Relaxed structures: Pmc21 AlGaN2(110) [wurtzite (10-10)] on Pn-3m Cu2O(111)

2 cells of AlGaN2(110) on 2 of Cu2O(111), with [1-10] along [10-1]; the film is strained by +2.1% and −4.5% in the plane and +1.1% along its normal. The learned potential PET-MAD placed the film on the substrate, for up to three pairs of terminations. DFT then relaxed up to 6 Å on each side of the interface, with the rest of the substrate held and the rest of the film rigid, and the same atoms of each slab alone.

The interface (28 Al, 72 Cu, 28 Ga, 56 N and 36 O atoms), relaxed in r2SCAN+rVV10:
220
Lattice="5.996 0 0 0 10.3853 0 0 0 53.76" pbc="T T F"
O 3 1.224 7.086
O 0.002 6.417 7.086
Cu 1.522 0.423 7.742
Cu 4.52 5.616 7.742
Cu 4.491 0.457 7.756
Cu 2.971 2.905 7.752
Cu 1.493 5.65 7.756
Cu 5.969 8.097 7.752
Cu 0.071 2.359 7.978
Cu 3.069 7.552 7.978
O 2.999 4.689 8.242
O 0.001 9.882 8.242
O 5.981 3.45 9.528
O 2.983 8.642 9.528
Cu 3.003 4.962 10.079
Cu 5.989 5.174 10.107
Cu 0.005 10.155 10.079
Cu 2.991 10.367 10.107
Cu 1.473 2.615 10.208
Cu 4.501 2.601 10.194
Cu 1.503 7.794 10.194
Cu 4.471 7.808 10.208
O 2.986 1.71 10.715
O 5.984 6.903 10.715
O 0 0 11.913
O 2.998 5.193 11.913
Cu 0 1.731 12.525
Cu 2.998 1.731 12.525
Cu 1.499 4.327 12.525
Cu 4.497 4.327 12.525
Cu 0 6.923 12.525
Cu 2.998 6.923 12.525
Cu 1.499 9.52 12.525
Cu 4.497 9.52 12.525
O 0 3.462 13.137
O 2.998 8.654 13.137
O 2.998 1.731 14.361
O 0 6.923 14.361
Cu 1.499 0.865 14.973
Cu 4.497 0.865 14.973
Cu 0 3.462 14.973
Cu 2.998 3.462 14.973
Cu 1.499 6.058 14.973
Cu 4.497 6.058 14.973
Cu 0 8.654 14.973
Cu 2.998 8.654 14.973
O 0 0 15.584
O 2.998 5.193 15.584
O 0 3.462 16.808
O 2.998 8.654 16.808
Cu 0 0 17.42
Cu 2.998 0 17.42
Cu 1.499 2.596 17.42
Cu 4.497 2.596 17.42
Cu 0 5.193 17.42
Cu 2.998 5.193 17.42
Cu 1.499 7.789 17.42
Cu 4.497 7.789 17.42
O 2.998 1.731 18.032
O 0 6.923 18.032
O 0 0 19.256
O 2.998 5.193 19.256
Cu 0 1.731 19.868
Cu 2.998 1.731 19.868
Cu 1.499 4.327 19.868
Cu 4.497 4.327 19.868
Cu 0 6.923 19.868
Cu 2.998 6.923 19.868
Cu 1.499 9.52 19.868
Cu 4.497 9.52 19.868
O 0 3.462 20.48
O 2.998 8.654 20.48
O 2.998 1.731 21.704
O 0 6.923 21.704
Cu 1.499 0.865 22.316
Cu 4.497 0.865 22.316
Cu 0 3.462 22.316
Cu 2.998 3.462 22.316
Cu 1.499 6.058 22.316
Cu 4.497 6.058 22.316
Cu 0 8.654 22.316
Cu 2.998 8.654 22.316
O 0.001 -0.001 22.858
O 2.998 5.191 22.851
O 0.009 3.457 24.158
O 2.997 8.66 24.159
Cu 5.987 0.032 24.668
Cu 3.018 5.239 24.659
Cu 2.99 0.028 24.792
Cu 1.503 2.574 24.833
Cu 4.513 2.569 24.839
Cu 0.019 5.222 24.767
Cu 1.5 7.781 24.826
Cu 4.492 7.775 24.833
O 3.003 1.736 25.537
O 0.004 6.931 25.516
O 5.96 0.088 26.469
O 3.055 5.314 26.459
Cu 1.594 4.337 26.898
Cu 4.522 4.329 26.879
Cu 1.418 9.491 26.938
Cu 4.491 9.489 26.906
Cu 5.979 1.804 27.293
Cu 3.042 7.005 27.328
Cu 3.026 1.547 27.422
Cu -0.001 6.788 27.406
O 0.061 3.667 27.639
O 2.958 8.863 27.727
N 5.987 6.347 29.246
N 3.04 1.071 29.257
N 5.981 1.123 29.297
N 3.046 6.245 29.32
Ga 0.017 4.434 29.375
Al 3.009 4.448 29.442
Al 3.006 9.591 29.361
Ga 0.017 9.652 29.402
Ga 1.519 1.764 30.184
Al 4.502 1.762 30.161
N 4.481 3.659 30.207
Ga 1.533 6.965 30.187
Al 4.501 6.963 30.164
N 4.487 8.858 30.209
N 1.54 3.727 30.282
N 1.538 8.925 30.285
N 1.545 1.078 32.037
N 4.473 1.158 31.981
Ga 4.505 4.391 32.036
N 1.535 6.269 32.037
N 4.491 6.351 31.982
Ga 4.507 9.585 32.033
Al 1.511 4.378 32.065
Al 1.512 9.572 32.064
Al 3.006 1.777 32.949
Al 3.009 6.965 32.943
Ga 0.014 1.774 32.966
N 0.033 3.745 33.009
N 2.984 3.677 32.959
Ga 0.018 6.974 32.974
N 0.035 8.944 33.014
N 2.986 8.865 32.954
N 2.978 1.161 34.732
N 2.978 6.354 34.732
N 0.039 1.078 34.79
Al 0.007 4.371 34.789
Ga 3.004 4.385 34.76
N 0.039 6.27 34.79
Al 0.007 9.564 34.789
Ga 3.004 9.577 34.76
Al 1.507 1.784 35.701
Ga 4.506 1.779 35.727
N 1.485 3.686 35.699
Al 1.507 6.977 35.701
Ga 4.506 6.971 35.727
N 1.485 8.879 35.699
N 4.527 3.746 35.757
N 4.527 8.938 35.757
N 4.534 1.078 37.539
N 1.476 1.161 37.481
Ga 1.503 4.385 37.509
Al 4.502 4.371 37.538
N 4.534 6.27 37.539
N 1.476 6.354 37.481
Ga 1.503 9.577 37.509
Al 4.502 9.564 37.538
Al 0.006 1.784 38.45
N 5.979 3.686 38.448
Al 0.006 6.977 38.45
N 5.979 8.879 38.448
Ga 3.004 1.779 38.476
N 3.025 3.746 38.506
Ga 3.004 6.971 38.476
N 3.025 8.938 38.506
N 5.971 1.161 40.23
N 5.971 6.354 40.23
N 3.032 1.078 40.288
Ga 0.001 4.385 40.258
Al 3 4.371 40.287
N 3.032 6.27 40.288
Ga 0.001 9.577 40.258
Al 3 9.564 40.287
Ga 1.503 1.779 41.225
Al 4.5 1.784 41.199
N 4.478 3.686 41.197
Ga 1.503 6.971 41.225
Al 4.5 6.977 41.199
N 4.478 8.879 41.197
N 1.524 3.746 41.255
N 1.524 8.938 41.255
N 1.526 1.074 43.034
N 4.475 1.151 42.982
Al 1.504 4.363 43.042
Ga 4.494 4.369 43.02
N 1.526 6.267 43.034
N 4.475 6.344 42.982
Al 1.504 9.555 43.042
Ga 4.494 9.562 43.02
Ga 0.006 1.812 43.924
Al 2.998 1.794 43.904
N 2.972 3.678 43.944
Ga 0.006 7.005 43.924
Al 2.998 6.987 43.904
N 2.972 8.87 43.944
N 0.027 3.762 44.003
N 0.027 8.955 44.003
N 2.977 1.127 45.73
N 2.977 6.32 45.73
N 0.024 1.067 45.813
Ga 2.984 4.358 45.847
N 0.024 6.26 45.813
Ga 2.984 9.551 45.847
Al 0.013 4.362 45.863
Al 0.013 9.555 45.863
Al 1.5 1.929 46.429
Ga 4.502 1.968 46.445
Al 1.5 7.122 46.429
Ga 4.502 7.161 46.445
N 1.468 3.667 46.675
N 4.525 3.749 46.704
N 1.468 8.86 46.675
N 4.525 8.942 46.704

The strained slab of Pmc21 AlGaN2(110) [wurtzite (10-10)] alone (28 Al, 28 Ga and 56 N atoms), relaxed in r2SCAN+rVV10:
112
Lattice="5.996 0 0 0 10.3853 0 0 0 30.72" pbc="T T F"
N 5.99 1.135 6.647
N 5.99 6.327 6.647
N 3.051 1.05 6.67
N 3.051 6.243 6.67
Ga 0.016 4.544 6.895
Al 3.018 4.508 6.92
Ga 0.016 9.736 6.895
Al 3.018 9.7 6.92
Ga 1.536 1.745 7.499
Al 4.506 1.747 7.484
N 4.494 3.644 7.54
Ga 1.535 6.938 7.499
Al 4.506 6.939 7.484
N 4.494 8.836 7.54
N 1.54 3.709 7.625
N 1.54 8.902 7.625
N 1.548 1.065 9.407
N 4.489 1.153 9.35
Al 1.517 4.374 9.444
Ga 4.513 4.394 9.422
N 1.548 6.258 9.407
N 4.489 6.346 9.35
Al 1.517 9.566 9.444
Ga 4.513 9.587 9.422
Ga 0.025 1.758 10.33
Al 3.012 1.757 10.307
N 2.992 3.661 10.317
Al 3.012 6.949 10.307
Ga 0.025 6.951 10.33
N 2.992 8.853 10.317
N 0.041 3.734 10.374
N 0.041 8.926 10.374
N 2.986 1.15 12.098
Ga 3.013 4.373 12.126
N 2.986 6.343 12.098
Ga 3.013 9.566 12.126
N 0.048 1.067 12.157
Al 0.016 4.36 12.156
N 0.048 6.259 12.157
Al 0.016 9.553 12.156
Al 1.516 1.773 13.067
Ga 4.515 1.768 13.094
N 1.494 3.675 13.066
N 4.536 3.735 13.124
Al 1.516 6.966 13.067
Ga 4.515 6.96 13.094
N 1.494 8.868 13.066
N 4.536 8.927 13.124
N 1.485 1.15 14.847
N 1.485 6.343 14.847
N 4.543 1.067 14.905
Ga 1.511 4.373 14.875
Al 4.51 4.36 14.905
N 4.543 6.259 14.905
Ga 1.511 9.566 14.875
Al 4.51 9.553 14.905
Al 0.015 1.773 15.816
Ga 3.013 1.768 15.843
N 5.988 3.675 15.815
Al 0.015 6.966 15.816
Ga 3.013 6.96 15.843
N 5.988 8.868 15.815
N 3.034 3.735 15.873
N 3.034 8.927 15.873
N 5.979 1.15 17.596
Ga 0.01 4.373 17.624
N 5.979 6.343 17.596
Ga 0.01 9.566 17.624
N 3.041 1.067 17.654
Al 3.009 4.36 17.654
N 3.041 6.259 17.654
Al 3.009 9.553 17.654
Ga 1.512 1.768 18.592
Al 4.509 1.773 18.565
N 1.533 3.735 18.622
N 4.487 3.675 18.564
Ga 1.512 6.96 18.592
Al 4.509 6.966 18.565
N 1.533 8.927 18.622
N 4.487 8.868 18.564
N 4.483 1.14 20.348
N 4.483 6.333 20.348
N 1.535 1.063 20.401
Al 1.513 4.352 20.409
Ga 4.503 4.358 20.387
N 1.535 6.256 20.401
Al 1.513 9.544 20.409
Ga 4.503 9.551 20.387
Ga 0.015 1.801 21.29
Al 3.007 1.783 21.271
N 2.981 3.666 21.311
Ga 0.015 6.993 21.29
Al 3.007 6.976 21.271
N 2.981 8.859 21.311
N 0.036 3.751 21.37
N 0.036 8.944 21.37
N 2.986 1.116 23.096
N 2.986 6.309 23.096
N 0.033 1.056 23.179
Ga 2.993 4.347 23.214
Al 0.022 4.351 23.23
N 0.033 6.248 23.179
Al 0.022 9.543 23.23
Ga 2.993 9.54 23.214
Al 1.508 1.918 23.796
Ga 4.511 1.957 23.812
Al 1.508 7.111 23.796
Ga 4.511 7.15 23.812
N 1.477 3.656 24.042
N 1.477 8.848 24.042
N 4.534 3.738 24.071
N 4.534 8.931 24.071
